Relaxed structures from a DFT study of these cases:
- the reaction Hthd → C11H19O2* + H* (by C-H scission; Hthd = 2,2,6,6-tetramethyl-3,5-heptanedione (enol)) on bare Ru(0001)
- the reaction Hthd → thd* + H* (by O-H scission; Hthd = 2,2,6,6-tetramethyl-3,5-heptanedione (enol)) on bare Ru(0001)
- 2,2,6,6-tetramethyl-3,5-heptanedione (enol) adsorbed on bare Ru(0001)

They can include metastable forms and reference structures, such as a clean host or a free molecule. Learned potentials proposed many of the starting structures, and made any amorphous part.

A slab (C11H20O2Ru100), relaxed in r2SCAN+rVV10 with the first 50 atoms held:
133
Lattice="13.485 0 0 -6.7425 11.6784 0 0 0 30" pbc="T T F"
Ru 0 1.557 6
Ru 2.697 1.557 6
Ru 5.394 1.557 6
Ru 8.091 1.557 6
Ru 10.788 1.557 6
Ru -1.348 3.893 6
Ru 1.348 3.893 6
Ru 4.045 3.893 6
Ru 6.742 3.893 6
Ru 9.44 3.893 6
Ru -2.697 6.228 6
Ru 0 6.228 6
Ru 2.697 6.228 6
Ru 5.394 6.228 6
Ru 8.091 6.228 6
Ru -4.045 8.564 6
Ru -1.348 8.564 6
Ru 1.348 8.564 6
Ru 4.045 8.564 6
Ru 6.742 8.564 6
Ru -5.394 10.9 6
Ru -2.697 10.9 6
Ru 0 10.9 6
Ru 2.697 10.9 6
Ru 5.394 10.9 6
Ru 1.348 0.779 8.126
Ru 4.045 0.779 8.126
Ru 6.742 0.779 8.126
Ru 9.44 0.779 8.126
Ru 12.136 0.779 8.126
Ru 0 3.114 8.126
Ru 2.697 3.114 8.126
Ru 5.394 3.114 8.126
Ru 8.091 3.114 8.126
Ru 10.788 3.114 8.126
Ru -1.348 5.45 8.126
Ru 1.348 5.45 8.126
Ru 4.045 5.45 8.126
Ru 6.742 5.45 8.126
Ru 9.44 5.45 8.126
Ru -2.697 7.786 8.126
Ru 0 7.786 8.126
Ru 2.697 7.786 8.126
Ru 5.394 7.786 8.126
Ru 8.091 7.786 8.126
Ru -4.045 10.121 8.126
Ru -1.348 10.121 8.126
Ru 1.348 10.121 8.126
Ru 4.045 10.121 8.126
Ru 6.742 10.121 8.126
Ru 2.695 1.555 10.246
Ru 5.394 1.555 10.249
Ru -1.362 3.902 10.235
Ru 1.37 3.904 10.238
Ru 9.438 3.9 10.247
Ru -2.691 6.222 10.23
Ru -2.697 10.898 10.249
Ru -0.002 10.902 10.239
Ru -0.004 1.547 10.264
Ru 8.087 1.557 10.251
Ru 10.783 1.56 10.261
Ru 4.051 3.892 10.251
Ru 6.738 3.896 10.254
Ru -0.021 6.215 10.271
Ru 2.71 6.241 10.254
Ru 5.397 6.227 10.25
Ru 8.089 6.236 10.258
Ru -4.045 8.568 10.255
Ru -1.353 8.56 10.252
Ru 1.346 8.562 10.255
Ru 4.047 8.572 10.259
Ru 6.743 8.57 10.254
Ru -5.391 10.896 10.254
Ru 2.697 10.893 10.25
Ru 5.397 10.908 10.267
Ru 1.381 0.745 12.295
Ru 9.407 0.743 12.305
Ru 4.043 0.779 12.302
Ru 6.702 0.769 12.286
Ru 0.078 3.137 12.258
Ru 2.737 3.106 12.284
Ru 5.386 3.114 12.301
Ru 8.053 3.13 12.302
Ru 1.393 5.478 12.304
Ru 4.071 5.452 12.297
Ru 6.744 5.458 12.3
Ru 9.413 5.481 12.288
Ru -2.705 7.78 12.299
Ru -0.019 7.811 12.296
Ru 2.722 7.816 12.296
Ru 5.396 7.788 12.303
Ru 8.089 7.796 12.303
Ru -4.036 10.113 12.308
Ru -1.347 10.125 12.3
Ru 1.329 10.084 12.29
Ru 4.051 10.098 12.297
Ru 6.749 10.119 12.306
Ru 12.132 0.796 12.357
Ru 10.709 3.12 12.405
Ru -1.294 5.392 12.403
H 8.718 0.628 14.172
O 0.059 3.426 14.271
H 1.247 6.263 14.297
H 7.977 2.916 14.422
C -2.232 3.967 14.446
C -0.849 4.468 14.412
O 11.919 1.594 14.5
H -0.723 2.173 14.53
C 10.876 2.568 14.483
H -0.986 7.372 14.706
H 10.512 4.65 14.847
H 10.225 0.003 14.997
C 9.366 0.665 15.091
H 1.73 4.859 15.314
C 1.108 5.752 15.281
C 9.755 2.1 15.426
C 8.513 2.978 15.392
C -0.367 5.441 15.512
H 8.711 4.03 15.594
H -2.242 6.567 15.647
C -1.164 6.739 15.585
H 8.689 0.25 15.844
H 1.479 6.476 16.01
H 7.788 2.622 16.128
H -0.866 7.307 16.47
H -0.041 3.717 16.815
H 11.244 1.547 16.924
C 10.315 2.115 16.862
C -0.488 4.711 16.864
H 10.506 3.136 17.19
H -1.534 4.614 17.156
H 9.591 1.67 17.547
H 0.024 5.281 17.642

A slab (C11H20O2Ru100), relaxed in r2SCAN+rVV10 with the first 50 atoms held:
133
Lattice="13.485 0 0 -6.7425 11.6784 0 0 0 30" pbc="T T F"
Ru 0 1.557 6
Ru 2.697 1.557 6
Ru 5.394 1.557 6
Ru 8.091 1.557 6
Ru 10.788 1.557 6
Ru -1.348 3.893 6
Ru 1.348 3.893 6
Ru 4.045 3.893 6
Ru 6.742 3.893 6
Ru 9.44 3.893 6
Ru -2.697 6.228 6
Ru 0 6.228 6
Ru 2.697 6.228 6
Ru 5.394 6.228 6
Ru 8.091 6.228 6
Ru -4.045 8.564 6
Ru -1.348 8.564 6
Ru 1.348 8.564 6
Ru 4.045 8.564 6
Ru 6.742 8.564 6
Ru -5.394 10.9 6
Ru -2.697 10.9 6
Ru 0 10.9 6
Ru 2.697 10.9 6
Ru 5.394 10.9 6
Ru 1.348 0.779 8.126
Ru 4.045 0.779 8.126
Ru 6.742 0.779 8.126
Ru 9.44 0.779 8.126
Ru 12.136 0.779 8.126
Ru 0 3.114 8.126
Ru 2.697 3.114 8.126
Ru 5.394 3.114 8.126
Ru 8.091 3.114 8.126
Ru 10.788 3.114 8.126
Ru -1.348 5.45 8.126
Ru 1.348 5.45 8.126
Ru 4.045 5.45 8.126
Ru 6.742 5.45 8.126
Ru 9.44 5.45 8.126
Ru -2.697 7.786 8.126
Ru 0 7.786 8.126
Ru 2.697 7.786 8.126
Ru 5.394 7.786 8.126
Ru 8.091 7.786 8.126
Ru -4.045 10.121 8.126
Ru -1.348 10.121 8.126
Ru 1.348 10.121 8.126
Ru 4.045 10.121 8.126
Ru 6.742 10.121 8.126
Ru -0.003 1.56 10.229
Ru 5.394 1.555 10.242
Ru 10.794 1.552 10.247
Ru -1.349 3.881 10.229
Ru 0.015 6.24 10.24
Ru -1.353 8.565 10.246
Ru -0.001 10.902 10.249
Ru 2.691 1.558 10.259
Ru 8.087 1.555 10.252
Ru 1.327 3.881 10.262
Ru 4.045 3.894 10.254
Ru 6.735 3.897 10.254
Ru 9.438 3.89 10.257
Ru -2.705 6.231 10.265
Ru 2.712 6.233 10.254
Ru 5.401 6.228 10.259
Ru 8.101 6.226 10.271
Ru -4.046 8.568 10.255
Ru 1.35 8.571 10.252
Ru 4.046 8.569 10.25
Ru 6.748 8.561 10.255
Ru -5.39 10.898 10.255
Ru -2.7 10.903 10.251
Ru 2.696 10.892 10.254
Ru 5.398 10.892 10.257
Ru 9.43 0.742 12.308
Ru 12.149 0.737 12.286
Ru 1.344 0.776 12.303
Ru 4.048 0.78 12.303
Ru 6.71 0.757 12.288
Ru 2.696 3.097 12.302
Ru 5.359 3.115 12.293
Ru 8.043 3.113 12.303
Ru -1.278 5.496 12.271
Ru 1.378 5.489 12.288
Ru 4.084 5.463 12.294
Ru 6.727 5.466 12.299
Ru -2.704 7.827 12.298
Ru 0.011 7.823 12.287
Ru 2.707 7.8 12.298
Ru 5.395 7.789 12.304
Ru 8.091 7.794 12.307
Ru -4.048 10.131 12.309
Ru -1.35 10.123 12.303
Ru 1.341 10.11 12.301
Ru 4.055 10.116 12.3
Ru 6.75 10.116 12.304
Ru 10.746 3.054 12.379
Ru -0.015 3.166 12.388
Ru 9.456 5.441 12.359
H 7.574 2.735 14.245
H 8.988 0.826 14.321
O -0.897 5.249 14.268
C -1.701 3.024 14.398
C -0.536 3.919 14.413
C 10.395 3.43 14.462
H 2.423 3.719 14.524
O 10.11 4.828 14.533
H -2.464 5.257 14.565
H 1.698 5.356 14.701
H 11.972 2.019 14.762
H 0.983 1.68 15.004
C 8.008 3.144 15.194
H 7.908 4.228 15.206
C 1.832 4.375 15.185
H 10.51 0.747 15.278
C 9.503 1.163 15.251
C 9.443 2.677 15.407
C 0.498 3.734 15.55
C 0.736 2.264 15.898
H 8.92 0.683 16.042
H 7.344 2.718 15.951
H 2.448 4.547 16.073
H -0.131 1.81 16.383
H 1.577 2.183 16.589
H -0.112 5.542 16.605
C -0.053 4.469 16.788
C 9.853 3.029 16.851
H -1.051 4.111 17.046
H 9.893 4.11 16.991
H 10.832 2.606 17.085
H 9.129 2.616 17.556
H 0.603 4.293 17.642

A slab (C11H20O2Ru100), relaxed in r2SCAN+rVV10 with the first 50 atoms held:
133
Lattice="13.485 0 0 -6.7425 11.6784 0 0 0 30" pbc="T T F"
Ru 0 1.557 6
Ru 2.697 1.557 6
Ru 5.394 1.557 6
Ru 8.091 1.557 6
Ru 10.788 1.557 6
Ru -1.348 3.893 6
Ru 1.348 3.893 6
Ru 4.045 3.893 6
Ru 6.742 3.893 6
Ru 9.44 3.893 6
Ru -2.697 6.228 6
Ru 0 6.228 6
Ru 2.697 6.228 6
Ru 5.394 6.228 6
Ru 8.091 6.228 6
Ru -4.045 8.564 6
Ru -1.348 8.564 6
Ru 1.348 8.564 6
Ru 4.045 8.564 6
Ru 6.742 8.564 6
Ru -5.394 10.9 6
Ru -2.697 10.9 6
Ru 0 10.9 6
Ru 2.697 10.9 6
Ru 5.394 10.9 6
Ru 1.348 0.779 8.126
Ru 4.045 0.779 8.126
Ru 6.742 0.779 8.126
Ru 9.44 0.779 8.126
Ru 12.136 0.779 8.126
Ru 0 3.114 8.126
Ru 2.697 3.114 8.126
Ru 5.394 3.114 8.126
Ru 8.091 3.114 8.126
Ru 10.788 3.114 8.126
Ru -1.348 5.45 8.126
Ru 1.348 5.45 8.126
Ru 4.045 5.45 8.126
Ru 6.742 5.45 8.126
Ru 9.44 5.45 8.126
Ru -2.697 7.786 8.126
Ru 0 7.786 8.126
Ru 2.697 7.786 8.126
Ru 5.394 7.786 8.126
Ru 8.091 7.786 8.126
Ru -4.045 10.121 8.126
Ru -1.348 10.121 8.126
Ru 1.348 10.121 8.126
Ru 4.045 10.121 8.126
Ru 6.742 10.121 8.126
Ru -0.002 1.558 10.249
Ru 5.393 1.559 10.249
Ru 8.092 1.556 10.25
Ru 6.741 3.894 10.246
Ru 9.442 3.893 10.25
Ru -2.697 6.231 10.25
Ru -1.351 8.564 10.249
Ru 4.044 8.565 10.248
Ru 0 10.897 10.249
Ru 5.394 10.9 10.247
Ru 2.696 1.555 10.259
Ru 10.787 1.558 10.25
Ru -1.349 3.892 10.253
Ru 1.348 3.893 10.257
Ru 4.043 3.896 10.27
Ru 0.004 6.226 10.255
Ru 2.7 6.226 10.263
Ru 5.392 6.228 10.262
Ru 8.091 6.227 10.253
Ru -4.047 8.564 10.25
Ru 1.349 8.565 10.254
Ru 6.742 8.565 10.258
Ru -5.396 10.901 10.256
Ru -2.696 10.901 10.251
Ru 2.697 10.901 10.25
Ru 1.339 0.763 12.303
Ru 4.057 0.759 12.295
Ru 6.742 0.78 12.303
Ru 9.44 0.779 12.303
Ru 12.128 0.774 12.302
Ru -0.024 3.121 12.302
Ru 2.681 3.088 12.325
Ru 5.431 3.087 12.285
Ru 8.09 3.114 12.303
Ru 10.784 3.114 12.302
Ru 6.775 5.447 12.293
Ru 9.44 5.448 12.304
Ru -1.349 5.456 12.302
Ru 1.314 5.468 12.302
Ru -2.698 7.786 12.302
Ru -0.006 7.785 12.302
Ru 2.667 7.808 12.298
Ru 5.408 7.807 12.307
Ru 8.099 7.788 12.301
Ru -4.046 10.119 12.302
Ru -1.348 10.121 12.303
Ru 1.347 10.125 12.302
Ru 4.042 10.138 12.298
Ru 6.742 10.128 12.301
Ru 4.061 5.46 12.35
H 4.885 7.971 14.47
H 3.703 3.902 14.575
O 4.206 5.334 14.612
H 1.125 1.352 14.68
O 3.024 3.168 14.799
H -0.432 3.357 14.871
H 2.429 8.299 14.892
C 3.451 5.811 15.526
C 5.067 7.721 15.531
H 5.906 7.027 15.581
C 2.189 3.73 15.665
C 1.294 1.393 15.765
H 2.283 0.977 15.965
C -0.25 3.361 15.953
C 2.363 5.051 16.017
C 2.629 8.128 15.957
H 5.341 8.658 16.019
H 0.539 0.759 16.233
C 3.797 7.151 16.153
C 1.151 2.824 16.281
H -0.393 4.383 16.306
H -1.003 2.72 16.417
H 1.706 7.767 16.413
H 2.883 9.092 16.402
H 1.712 5.478 16.764
C 4.039 6.928 17.659
C 1.355 2.827 17.809
H 4.844 6.209 17.825
H 2.36 2.494 18.072
H 4.328 7.877 18.115
H 1.194 3.818 18.236
H 3.144 6.567 18.165
H 0.636 2.142 18.262

A slab (C11H20O2Ru100), relaxed in r2SCAN+rVV10 with the first 50 atoms held:
133
Lattice="13.485 0 0 -6.7425 11.6784 0 0 0 30" pbc="T T F"
Ru 0 1.557 6
Ru 2.697 1.557 6
Ru 5.394 1.557 6
Ru 8.091 1.557 6
Ru 10.788 1.557 6
Ru -1.348 3.893 6
Ru 1.348 3.893 6
Ru 4.045 3.893 6
Ru 6.742 3.893 6
Ru 9.44 3.893 6
Ru -2.697 6.228 6
Ru 0 6.228 6
Ru 2.697 6.228 6
Ru 5.394 6.228 6
Ru 8.091 6.228 6
Ru -4.045 8.564 6
Ru -1.348 8.564 6
Ru 1.348 8.564 6
Ru 4.045 8.564 6
Ru 6.742 8.564 6
Ru -5.394 10.9 6
Ru -2.697 10.9 6
Ru 0 10.9 6
Ru 2.697 10.9 6
Ru 5.394 10.9 6
Ru 1.348 0.779 8.126
Ru 4.045 0.779 8.126
Ru 6.742 0.779 8.126
Ru 9.44 0.779 8.126
Ru 12.136 0.779 8.126
Ru 0 3.114 8.126
Ru 2.697 3.114 8.126
Ru 5.394 3.114 8.126
Ru 8.091 3.114 8.126
Ru 10.788 3.114 8.126
Ru -1.348 5.45 8.126
Ru 1.348 5.45 8.126
Ru 4.045 5.45 8.126
Ru 6.742 5.45 8.126
Ru 9.44 5.45 8.126
Ru -2.697 7.786 8.126
Ru 0 7.786 8.126
Ru 2.697 7.786 8.126
Ru 5.394 7.786 8.126
Ru 8.091 7.786 8.126
Ru -4.045 10.121 8.126
Ru -1.348 10.121 8.126
Ru 1.348 10.121 8.126
Ru 4.045 10.121 8.126
Ru 6.742 10.121 8.126
Ru 0.007 1.545 10.222
Ru 10.802 1.545 10.246
Ru 5.395 1.556 10.247
Ru 9.428 3.908 10.238
Ru 1.342 8.562 10.247
Ru -2.696 10.902 10.25
Ru -0.006 10.902 10.247
Ru 2.694 1.559 10.253
Ru 8.085 1.556 10.251
Ru -1.341 3.892 10.254
Ru 1.351 3.902 10.254
Ru 4.05 3.895 10.251
Ru 6.737 3.89 10.259
Ru -2.688 6.229 10.271
Ru -0.011 6.229 10.266
Ru 2.706 6.24 10.25
Ru 5.392 6.23 10.253
Ru 8.092 6.236 10.254
Ru -4.043 8.562 10.256
Ru -1.351 8.564 10.255
Ru 4.046 8.566 10.259
Ru 6.741 8.568 10.252
Ru -5.395 10.897 10.256
Ru 2.692 10.895 10.256
Ru 5.395 10.916 10.257
Ru 1.364 0.737 12.29
Ru 4.047 0.769 12.295
Ru 6.724 0.78 12.301
Ru 9.405 0.757 12.292
Ru 2.725 3.103 12.31
Ru 5.403 3.111 12.301
Ru 8.051 3.135 12.287
Ru 10.73 3.081 12.258
Ru 1.371 5.488 12.296
Ru 4.083 5.471 12.29
Ru 6.742 5.452 12.302
Ru 9.404 5.48 12.295
Ru -2.704 7.798 12.31
Ru -0.011 7.811 12.297
Ru 2.712 7.817 12.294
Ru 5.394 7.784 12.302
Ru 8.086 7.794 12.305
Ru -4.044 10.122 12.302
Ru -1.352 10.127 12.305
Ru 1.317 10.098 12.292
Ru 4.041 10.103 12.298
Ru 6.749 10.124 12.307
Ru 12.137 0.816 12.398
Ru 0.052 3.152 12.374
Ru -1.362 5.431 12.367
O 10.685 2.645 14.255
H 2.851 3.565 14.312
H 1.901 5.728 14.256
C 11.655 1.679 14.426
C -0.474 2.226 14.404
C -0.128 3.638 14.443
O -1.19 4.595 14.547
H 3.601 10.7 14.517
H -2.019 4.035 14.578
H 9.294 0.477 14.672
H 0.294 1.565 14.789
H 6.073 10.909 15.032
H 2.141 2.175 15.213
C 2.287 3.254 15.225
C 1.334 5.543 15.203
H 0.451 6.179 15.226
C 3.322 11.542 15.171
C 1.008 4.066 15.393
C 11.285 0.691 15.556
C 5.687 11.424 15.919
H 2.987 3.487 16.032
H 2.039 5.885 15.966
H 2.841 11.102 16.049
H 13.256 0.268 16.408
H 10.02 2.134 16.593
H 5.325 10.663 16.614
C 10.912 1.54 16.788
C 0.503 3.868 16.836
H -0.45 4.377 16.986
H 11.724 2.216 17.059
H 0.375 2.807 17.057
H 1.225 4.276 17.546
H 10.717 0.883 17.639

A slab (C11H20O2Ru100), relaxed in r2SCAN+rVV10 with the first 50 atoms held:
133
Lattice="13.485 0 0 -6.7425 11.6784 0 0 0 30" pbc="T T F"
Ru 0 1.557 6
Ru 2.697 1.557 6
Ru 5.394 1.557 6
Ru 8.091 1.557 6
Ru 10.788 1.557 6
Ru -1.348 3.893 6
Ru 1.348 3.893 6
Ru 4.045 3.893 6
Ru 6.742 3.893 6
Ru 9.44 3.893 6
Ru -2.697 6.228 6
Ru 0 6.228 6
Ru 2.697 6.228 6
Ru 5.394 6.228 6
Ru 8.091 6.228 6
Ru -4.045 8.564 6
Ru -1.348 8.564 6
Ru 1.348 8.564 6
Ru 4.045 8.564 6
Ru 6.742 8.564 6
Ru -5.394 10.9 6
Ru -2.697 10.9 6
Ru 0 10.9 6
Ru 2.697 10.9 6
Ru 5.394 10.9 6
Ru 1.348 0.779 8.126
Ru 4.045 0.779 8.126
Ru 6.742 0.779 8.126
Ru 9.44 0.779 8.126
Ru 12.136 0.779 8.126
Ru 0 3.114 8.126
Ru 2.697 3.114 8.126
Ru 5.394 3.114 8.126
Ru 8.091 3.114 8.126
Ru 10.788 3.114 8.126
Ru -1.348 5.45 8.126
Ru 1.348 5.45 8.126
Ru 4.045 5.45 8.126
Ru 6.742 5.45 8.126
Ru 9.44 5.45 8.126
Ru -2.697 7.786 8.126
Ru 0 7.786 8.126
Ru 2.697 7.786 8.126
Ru 5.394 7.786 8.126
Ru 8.091 7.786 8.126
Ru -4.045 10.121 8.126
Ru -1.348 10.121 8.126
Ru 1.348 10.121 8.126
Ru 4.045 10.121 8.126
Ru 6.742 10.121 8.126
Ru 5.408 1.56 10.225
Ru 1.329 3.896 10.235
Ru 2.694 6.237 10.249
Ru -4.05 8.55 10.249
Ru 1.352 8.564 10.248
Ru 4.04 8.566 10.244
Ru 6.74 8.571 10.248
Ru 0.004 1.547 10.271
Ru 2.703 1.549 10.253
Ru 8.094 1.558 10.256
Ru 10.79 1.556 10.256
Ru -1.356 3.888 10.254
Ru 4.064 3.889 10.252
Ru 6.724 3.881 10.259
Ru 9.435 3.892 10.251
Ru -2.699 6.23 10.252
Ru 0 6.234 10.259
Ru 5.4 6.234 10.256
Ru 8.09 6.226 10.255
Ru -1.348 8.56 10.251
Ru -5.4 10.907 10.265
Ru -2.704 10.895 10.256
Ru -0.004 10.903 10.253
Ru 2.696 10.898 10.25
Ru 5.393 10.902 10.254
Ru 2.678 3.177 12.249
Ru 6.788 0.789 12.289
Ru 9.44 0.775 12.303
Ru 12.123 0.778 12.31
Ru -0.049 3.129 12.293
Ru 8.087 3.105 12.304
Ru 10.775 3.115 12.304
Ru -1.348 5.448 12.302
Ru 1.307 5.475 12.285
Ru 4.059 5.497 12.303
Ru 6.769 5.458 12.293
Ru 9.439 5.451 12.3
Ru -2.694 7.74 12.288
Ru 0.007 7.779 12.301
Ru 2.683 7.805 12.3
Ru 5.407 7.822 12.292
Ru 8.069 7.752 12.294
Ru -4.066 10.08 12.296
Ru -1.324 10.104 12.31
Ru 1.358 10.126 12.294
Ru 4.04 10.119 12.305
Ru 6.715 10.118 12.296
Ru 4.046 0.716 12.382
Ru 1.36 0.789 12.365
Ru 5.338 3.096 12.416
H 4.884 5.786 14.25
H -3.966 9.486 14.235
O 2.91 3.364 14.261
H -1.626 9.756 14.31
C 3.527 0.615 14.443
C 4.54 1.667 14.437
C 4.25 3.097 14.437
O 2.152 1.009 14.532
H 2.2 2.018 14.559
H 5.501 1.38 14.85
H 6.87 4.299 14.767
C 4.435 5.454 15.219
H 3.354 5.579 15.188
C -4.09 10.056 15.192
C -1.636 10.421 15.207
H -5.09 10.482 15.233
H -0.792 11.109 15.161
C -2.992 11.094 15.387
C 4.844 4.018 15.523
C 6.36 3.922 15.662
H 6.701 2.897 15.826
H -4.008 9.262 15.94
H 4.851 6.152 15.95
H -1.451 9.722 16.027
H 6.688 4.522 16.514
H 3.106 3.596 16.776
C -3.081 11.613 16.836
C 4.193 3.622 16.864
H 2.758 0.528 16.983
H 4.53 0.549 17.077
H 4.543 2.644 17.194
H -3.101 10.774 17.533
H 4.459 4.351 17.632

A slab (C11H20O2Ru100), relaxed in r2SCAN+rVV10 with the first 50 atoms held:
133
Lattice="13.485 0 0 -6.7425 11.6784 0 0 0 30" pbc="T T F"
Ru 0 1.557 6
Ru 2.697 1.557 6
Ru 5.394 1.557 6
Ru 8.091 1.557 6
Ru 10.788 1.557 6
Ru -1.348 3.893 6
Ru 1.348 3.893 6
Ru 4.045 3.893 6
Ru 6.742 3.893 6
Ru 9.44 3.893 6
Ru -2.697 6.228 6
Ru 0 6.228 6
Ru 2.697 6.228 6
Ru 5.394 6.228 6
Ru 8.091 6.228 6
Ru -4.045 8.564 6
Ru -1.348 8.564 6
Ru 1.348 8.564 6
Ru 4.045 8.564 6
Ru 6.742 8.564 6
Ru -5.394 10.9 6
Ru -2.697 10.9 6
Ru 0 10.9 6
Ru 2.697 10.9 6
Ru 5.394 10.9 6
Ru 1.348 0.779 8.126
Ru 4.045 0.779 8.126
Ru 6.742 0.779 8.126
Ru 9.44 0.779 8.126
Ru 12.136 0.779 8.126
Ru 0 3.114 8.126
Ru 2.697 3.114 8.126
Ru 5.394 3.114 8.126
Ru 8.091 3.114 8.126
Ru 10.788 3.114 8.126
Ru -1.348 5.45 8.126
Ru 1.348 5.45 8.126
Ru 4.045 5.45 8.126
Ru 6.742 5.45 8.126
Ru 9.44 5.45 8.126
Ru -2.697 7.786 8.126
Ru 0 7.786 8.126
Ru 2.697 7.786 8.126
Ru 5.394 7.786 8.126
Ru 8.091 7.786 8.126
Ru -4.045 10.121 8.126
Ru -1.348 10.121 8.126
Ru 1.348 10.121 8.126
Ru 4.045 10.121 8.126
Ru 6.742 10.121 8.126
Ru -0.014 1.562 10.234
Ru 10.796 1.556 10.23
Ru -1.356 3.889 10.248
Ru -1.347 8.564 10.249
Ru 1.344 8.565 10.242
Ru -5.394 10.875 10.239
Ru -2.696 10.903 10.246
Ru 0.002 10.902 10.249
Ru 2.704 1.566 10.263
Ru 5.398 1.556 10.255
Ru 8.088 1.555 10.255
Ru 1.344 3.896 10.258
Ru 4.039 3.886 10.268
Ru 6.737 3.89 10.254
Ru 9.432 3.891 10.257
Ru -2.704 6.232 10.253
Ru -0.001 6.233 10.253
Ru 2.703 6.231 10.251
Ru 5.388 6.224 10.259
Ru 8.094 6.226 10.252
Ru 6.738 8.546 10.254
Ru -4.041 8.56 10.252
Ru 4.047 8.568 10.255
Ru 2.699 10.905 10.252
Ru 5.394 10.925 10.272
Ru 1.369 0.702 12.258
Ru 4.091 0.768 12.296
Ru 6.755 0.773 12.308
Ru 9.439 0.787 12.3
Ru 5.398 3.111 12.306
Ru 8.082 3.111 12.303
Ru 10.744 3.118 12.287
Ru 6.741 5.447 12.303
Ru 9.428 5.444 12.299
Ru -1.379 5.475 12.309
Ru 1.366 5.493 12.301
Ru 4.065 5.456 12.298
Ru 5.38 7.747 12.296
Ru -2.706 7.797 12.3
Ru -0.006 7.827 12.287
Ru 2.718 7.82 12.292
Ru 8.102 7.762 12.297
Ru -4.018 10.092 12.284
Ru -1.351 10.123 12.303
Ru 1.346 10.117 12.301
Ru 4.011 10.126 12.296
Ru 6.74 10.07 12.305
Ru 12.215 0.762 12.408
Ru 2.68 3.114 12.359
Ru -0.041 3.177 12.392
H 1.258 6.115 14.223
O 1.113 0.578 14.271
H -1.101 5.83 14.328
H 5.928 9.806 14.274
C -0.243 0.834 14.414
C -0.52 2.276 14.431
H 1.794 1.896 14.541
O 1.861 2.915 14.512
C 0.493 3.319 14.465
H 3.904 11.237 14.723
H 11.999 2.566 14.832
H -1.907 4.51 15.245
H 2.393 5.12 15.215
C -1.062 5.197 15.246
C 1.395 5.552 15.182
H 7.434 10.064 15.234
C 6.349 10.166 15.245
C 0.294 4.522 15.404
C 5.905 11.6 15.512
C 4.385 11.664 15.613
H 10.756 1.008 15.723
H 1.33 6.354 15.923
H 5.934 9.476 15.984
H -1.219 5.92 16.051
H 4.048 11.092 16.481
H 0.86 0.424 16.791
C 13.257 0.358 16.858
C 0.413 4.009 16.852
H 1.319 3.416 16.983
H -0.45 3.396 17.114
H -0.621 1.326 17.167
H 0.449 4.852 17.545
H 6.262 11.309 17.633

A slab (C11H20O2Ru100), relaxed in r2SCAN+rVV10 with the first 50 atoms held:
133
Lattice="13.485 0 0 -6.7425 11.6784 0 0 0 30" pbc="T T F"
Ru 0 1.557 6
Ru 2.697 1.557 6
Ru 5.394 1.557 6
Ru 8.091 1.557 6
Ru 10.788 1.557 6
Ru -1.348 3.893 6
Ru 1.348 3.893 6
Ru 4.045 3.893 6
Ru 6.742 3.893 6
Ru 9.44 3.893 6
Ru -2.697 6.228 6
Ru 0 6.228 6
Ru 2.697 6.228 6
Ru 5.394 6.228 6
Ru 8.091 6.228 6
Ru -4.045 8.564 6
Ru -1.348 8.564 6
Ru 1.348 8.564 6
Ru 4.045 8.564 6
Ru 6.742 8.564 6
Ru -5.394 10.9 6
Ru -2.697 10.9 6
Ru 0 10.9 6
Ru 2.697 10.9 6
Ru 5.394 10.9 6
Ru 1.348 0.779 8.126
Ru 4.045 0.779 8.126
Ru 6.742 0.779 8.126
Ru 9.44 0.779 8.126
Ru 12.136 0.779 8.126
Ru 0 3.114 8.126
Ru 2.697 3.114 8.126
Ru 5.394 3.114 8.126
Ru 8.091 3.114 8.126
Ru 10.788 3.114 8.126
Ru -1.348 5.45 8.126
Ru 1.348 5.45 8.126
Ru 4.045 5.45 8.126
Ru 6.742 5.45 8.126
Ru 9.44 5.45 8.126
Ru -2.697 7.786 8.126
Ru 0 7.786 8.126
Ru 2.697 7.786 8.126
Ru 5.394 7.786 8.126
Ru 8.091 7.786 8.126
Ru -4.045 10.121 8.126
Ru -1.348 10.121 8.126
Ru 1.348 10.121 8.126
Ru 4.045 10.121 8.126
Ru 6.742 10.121 8.126
Ru 2.697 1.554 10.243
Ru 8.093 1.557 10.241
Ru 10.782 1.552 10.244
Ru -1.358 3.9 10.237
Ru 1.367 3.904 10.237
Ru 4.044 3.896 10.234
Ru 9.438 3.901 10.245
Ru -2.694 6.224 10.233
Ru 5.397 6.228 10.249
Ru -0.004 10.892 10.231
Ru 2.693 10.907 10.245
Ru 0.004 1.552 10.258
Ru 5.393 1.553 10.259
Ru 6.738 3.897 10.26
Ru -0.019 6.219 10.26
Ru 2.709 6.241 10.258
Ru 8.087 6.236 10.257
Ru -4.046 8.567 10.255
Ru -1.351 8.562 10.261
Ru 1.348 8.561 10.26
Ru 4.048 8.568 10.265
Ru 6.744 8.57 10.255
Ru -5.392 10.894 10.253
Ru -2.695 10.895 10.251
Ru 5.4 10.905 10.265
Ru 9.41 0.74 12.319
Ru 1.381 0.753 12.291
Ru 4.034 0.769 12.304
Ru 6.708 0.759 12.303
Ru 12.152 0.801 12.336
Ru 2.735 3.106 12.281
Ru 5.371 3.123 12.317
Ru 8.07 3.132 12.314
Ru 0.074 3.159 12.264
Ru 1.397 5.463 12.292
Ru 4.062 5.453 12.297
Ru 6.747 5.467 12.304
Ru 9.409 5.48 12.288
Ru -2.697 7.777 12.304
Ru -0.013 7.798 12.306
Ru 2.72 7.807 12.297
Ru 5.399 7.786 12.305
Ru 8.09 7.794 12.304
Ru -4.04 10.116 12.307
Ru -1.355 10.121 12.304
Ru 1.334 10.092 12.29
Ru 4.044 10.102 12.296
Ru 6.755 10.113 12.305
Ru 10.737 3.116 12.375
Ru -1.316 5.41 12.388
H 6.639 2.303 13.354
O 0.042 3.557 14.262
C 9.407 0.491 14.436
C -0.976 4.501 14.408
O 12.059 1.546 14.469
H -0.626 2.171 14.512
C 10.963 2.434 14.49
H 8.387 3.308 14.458
C 11.19 3.839 14.467
H 0.447 7.08 14.596
H 3.4 11.386 14.668
H 8.438 0.125 14.797
H 10.371 4.443 14.839
H 1.409 5.597 14.873
H -2.045 7.03 14.927
C 9.793 1.773 15.201
C 0.627 6.247 15.292
C 8.621 2.731 15.372
C -0.66 5.476 15.57
H 7.718 2.188 15.65
C -1.788 6.473 15.835
H 8.827 3.479 16.142
H -2.692 5.989 16.211
H 1.031 6.686 16.208
H 11.088 0.671 16.575
C 10.255 1.37 16.62
H -1.466 7.195 16.589
H 0.406 3.945 16.703
C -0.45 4.609 16.828
H -1.334 4 17.031
H 9.424 0.889 17.141
H 10.559 2.245 17.2
H -0.273 5.249 17.695
